Relaxed structures from a DFT study of the reaction H(g) + H* → H2(g) (abstraction by a radical) at a surface Si atom on H-covered Si(001)-2×1, strained by −3.0% in its plane

They can include metastable forms and reference structures, such as a clean host or a free molecule. Learned potentials proposed many of the starting structures, and made any amorphous part.

A slab (H48Si112), relaxed in r2SCAN+rVV10 with the first 64 atoms held:
160
Lattice="14.9135 0 0 0 14.9135 0 0 0 25" pbc="T T F"
H 1.864 0.753 6
H 5.593 0.753 6
H 9.321 0.753 6
H 13.049 0.753 6
H 1.864 2.975 6
H 5.593 2.975 6
H 9.321 2.975 6
H 13.049 2.975 6
H 1.864 4.482 6
H 5.593 4.482 6
H 9.321 4.482 6
H 13.049 4.482 6
H 1.864 6.704 6
H 5.593 6.704 6
H 9.321 6.704 6
H 13.049 6.704 6
H 1.864 8.21 6
H 5.593 8.21 6
H 9.321 8.21 6
H 13.049 8.21 6
H 1.864 10.432 6
H 5.593 10.432 6
H 9.321 10.432 6
H 13.049 10.432 6
H 1.864 11.938 6
H 5.593 11.938 6
H 9.321 11.938 6
H 13.049 11.938 6
H 1.864 14.16 6
H 5.593 14.16 6
H 9.321 14.16 6
H 13.049 14.16 6
Si 1.864 1.864 6.993
Si 5.593 1.864 6.993
Si 9.321 1.864 6.993
Si 13.049 1.864 6.993
Si 1.864 5.593 6.993
Si 5.593 5.593 6.993
Si 9.321 5.593 6.993
Si 13.049 5.593 6.993
Si 1.864 9.321 6.993
Si 5.593 9.321 6.993
Si 9.321 9.321 6.993
Si 13.049 9.321 6.993
Si 1.864 13.049 6.993
Si 5.593 13.049 6.993
Si 9.321 13.049 6.993
Si 13.049 13.049 6.993
Si 0 1.864 8.38
Si 3.728 1.864 8.38
Si 7.457 1.864 8.38
Si 11.185 1.864 8.38
Si 0 5.593 8.38
Si 3.728 5.593 8.38
Si 7.457 5.593 8.38
Si 11.185 5.593 8.38
Si 0 9.321 8.38
Si 3.728 9.321 8.38
Si 7.457 9.321 8.38
Si 11.185 9.321 8.38
Si 0 13.049 8.38
Si 3.728 13.049 8.38
Si 7.457 13.049 8.38
Si 11.185 13.049 8.38
Si 3.76 0 9.768
Si 7.425 0 9.768
Si 11.217 0 9.767
Si 14.882 0 9.768
Si 3.76 3.728 9.767
Si 7.425 3.728 9.768
Si 11.217 3.728 9.768
Si 14.882 3.729 9.768
Si 3.76 7.457 9.768
Si 7.425 7.457 9.768
Si 11.217 7.457 9.767
Si 14.882 7.457 9.768
Si 3.76 11.185 9.768
Si 7.425 11.185 9.768
Si 11.217 11.185 9.768
Si 14.882 11.185 9.768
Si 1.864 0 11.082
Si 9.321 0 11.082
Si 1.864 3.729 11.082
Si 9.321 3.728 11.082
Si 1.864 7.457 11.082
Si 9.321 7.457 11.082
Si 1.864 11.185 11.082
Si 9.321 11.185 11.082
Si 5.593 0 11.229
Si 13.049 0 11.229
Si 5.593 3.728 11.229
Si 13.049 3.728 11.229
Si 5.593 7.457 11.229
Si 13.049 7.457 11.229
Si 5.593 11.185 11.229
Si 13.049 11.185 11.229
Si 1.864 1.864 12.435
Si 9.321 1.864 12.436
Si 1.864 5.593 12.435
Si 9.321 5.593 12.435
Si 1.864 9.321 12.435
Si 9.321 9.321 12.435
Si 1.864 13.049 12.436
Si 9.321 13.049 12.435
Si 5.592 1.864 12.653
Si 13.049 1.864 12.652
Si 5.593 5.592 12.653
Si 13.049 5.593 12.652
Si 5.592 9.321 12.652
Si 13.049 9.321 12.652
Si 5.593 13.049 12.653
Si 13.049 13.049 12.652
Si 0.089 1.864 13.939
Si 3.639 1.864 13.939
Si 7.546 1.864 13.94
Si 11.096 1.864 13.939
Si 0.089 5.592 13.939
Si 3.639 5.592 13.939
Si 7.546 5.593 13.939
Si 11.096 5.593 13.939
Si 0.089 9.321 13.939
Si 3.639 9.321 13.939
Si 7.546 9.321 13.939
Si 11.095 9.321 13.939
Si 0.089 13.049 13.939
Si 3.639 13.049 13.94
Si 7.546 13.049 13.939
Si 11.096 13.049 13.939
Si 0.666 0 15.204
Si 3.062 0 15.204
Si 8.123 0 15.204
Si 10.519 0 15.204
Si 0.666 3.728 15.203
Si 3.061 3.728 15.204
Si 8.124 3.728 15.204
Si 10.519 3.728 15.203
Si 0.666 7.457 15.203
Si 3.062 7.457 15.204
Si 8.123 7.457 15.204
Si 10.518 7.457 15.204
Si 0.667 11.185 15.204
Si 3.062 11.185 15.204
Si 8.123 11.185 15.203
Si 10.518 11.185 15.204
H 0.087 0 16.579
H 3.641 0.001 16.579
H 7.545 -0.001 16.579
H 11.098 0.001 16.579
H 0.087 3.728 16.578
H 3.64 3.729 16.579
H 7.545 3.728 16.579
H 11.098 3.729 16.579
H 0.088 7.456 16.579
H 3.64 7.457 16.579
H 7.544 7.456 16.579
H 11.098 7.457 16.579
H 0.087 11.184 16.579
H 3.641 11.185 16.579
H 7.544 11.185 16.579
H 11.097 11.185 16.579

A slab (H47Si112, net moment 1 μB), relaxed in r2SCAN+rVV10 with the first 64 atoms held:
159
Lattice="14.9135 0 0 0 14.9135 0 0 0 25" pbc="T T F"
H 1.864 0.753 6
H 5.593 0.753 6
H 9.321 0.753 6
H 13.049 0.753 6
H 1.864 2.975 6
H 5.593 2.975 6
H 9.321 2.975 6
H 13.049 2.975 6
H 1.864 4.482 6
H 5.593 4.482 6
H 9.321 4.482 6
H 13.049 4.482 6
H 1.864 6.704 6
H 5.593 6.704 6
H 9.321 6.704 6
H 13.049 6.704 6
H 1.864 8.21 6
H 5.593 8.21 6
H 9.321 8.21 6
H 13.049 8.21 6
H 1.864 10.432 6
H 5.593 10.432 6
H 9.321 10.432 6
H 13.049 10.432 6
H 1.864 11.938 6
H 5.593 11.938 6
H 9.321 11.938 6
H 13.049 11.938 6
H 1.864 14.16 6
H 5.593 14.16 6
H 9.321 14.16 6
H 13.049 14.16 6
Si 1.864 1.864 6.993
Si 5.593 1.864 6.993
Si 9.321 1.864 6.993
Si 13.049 1.864 6.993
Si 1.864 5.593 6.993
Si 5.593 5.593 6.993
Si 9.321 5.593 6.993
Si 13.049 5.593 6.993
Si 1.864 9.321 6.993
Si 5.593 9.321 6.993
Si 9.321 9.321 6.993
Si 13.049 9.321 6.993
Si 1.864 13.049 6.993
Si 5.593 13.049 6.993
Si 9.321 13.049 6.993
Si 13.049 13.049 6.993
Si 0 1.864 8.38
Si 3.728 1.864 8.38
Si 7.457 1.864 8.38
Si 11.185 1.864 8.38
Si 0 5.593 8.38
Si 3.728 5.593 8.38
Si 7.457 5.593 8.38
Si 11.185 5.593 8.38
Si 0 9.321 8.38
Si 3.728 9.321 8.38
Si 7.457 9.321 8.38
Si 11.185 9.321 8.38
Si 0 13.049 8.38
Si 3.728 13.049 8.38
Si 7.457 13.049 8.38
Si 11.185 13.049 8.38
Si 3.76 0 9.767
Si 7.425 0 9.767
Si 11.217 0 9.767
Si 14.882 0 9.767
Si 3.76 3.728 9.767
Si 7.426 3.729 9.768
Si 11.218 3.728 9.767
Si 14.882 3.728 9.767
Si 3.759 7.457 9.768
Si 7.424 7.457 9.768
Si 11.213 7.457 9.77
Si 14.88 7.457 9.768
Si 3.76 11.185 9.767
Si 7.426 11.185 9.768
Si 11.218 11.185 9.767
Si 14.882 11.186 9.767
Si 1.864 0 11.082
Si 9.322 0 11.081
Si 1.864 3.728 11.082
Si 9.323 3.729 11.082
Si 1.863 7.457 11.082
Si 9.316 7.457 11.088
Si 1.864 11.185 11.082
Si 9.323 11.185 11.082
Si 5.593 0 11.229
Si 13.049 0 11.229
Si 5.593 3.728 11.228
Si 13.051 3.728 11.227
Si 5.592 7.457 11.228
Si 13.047 7.457 11.23
Si 5.593 11.186 11.228
Si 13.051 11.186 11.227
Si 1.864 1.864 12.435
Si 9.322 1.864 12.434
Si 1.863 5.593 12.435
Si 9.319 5.592 12.441
Si 1.863 9.321 12.435
Si 9.32 9.321 12.441
Si 1.864 13.049 12.435
Si 9.322 13.05 12.434
Si 5.593 1.864 12.652
Si 13.049 1.864 12.652
Si 5.589 5.592 12.65
Si 13.049 5.59 12.652
Si 5.589 9.321 12.651
Si 13.049 9.324 12.651
Si 5.593 13.05 12.652
Si 13.049 13.049 12.652
Si 0.089 1.864 13.939
Si 3.639 1.864 13.939
Si 7.547 1.864 13.937
Si 11.096 1.865 13.939
Si 0.089 5.592 13.939
Si 3.637 5.593 13.939
Si 7.536 5.587 13.943
Si 11.098 5.59 13.94
Si 0.089 9.321 13.939
Si 3.637 9.321 13.939
Si 7.536 9.326 13.943
Si 11.099 9.324 13.94
Si 0.089 13.049 13.939
Si 3.639 13.049 13.939
Si 7.547 13.049 13.938
Si 11.096 13.049 13.939
Si 0.667 0 15.203
Si 3.062 0 15.203
Si 8.124 0 15.202
Si 10.519 0 15.202
Si 0.666 3.728 15.203
Si 3.062 3.728 15.203
Si 8.122 3.724 15.207
Si 10.517 3.727 15.205
Si 0.665 7.457 15.203
Si 3.061 7.457 15.204
Si 8.14 7.457 15.164
Si 10.526 7.457 15.201
Si 0.666 11.185 15.203
Si 3.062 11.186 15.203
Si 8.122 11.189 15.207
Si 10.518 11.187 15.205
H 0.088 0 16.578
H 3.641 0 16.579
H 7.544 0 16.577
H 11.097 0 16.578
H 0.087 3.728 16.579
H 3.641 3.729 16.579
H 7.543 3.72 16.582
H 11.095 3.726 16.581
H 0.086 7.456 16.578
H 3.64 7.457 16.579
H 11.095 7.457 16.58
H 0.087 11.185 16.578
H 3.641 11.185 16.579
H 7.544 11.192 16.582
H 11.096 11.189 16.58
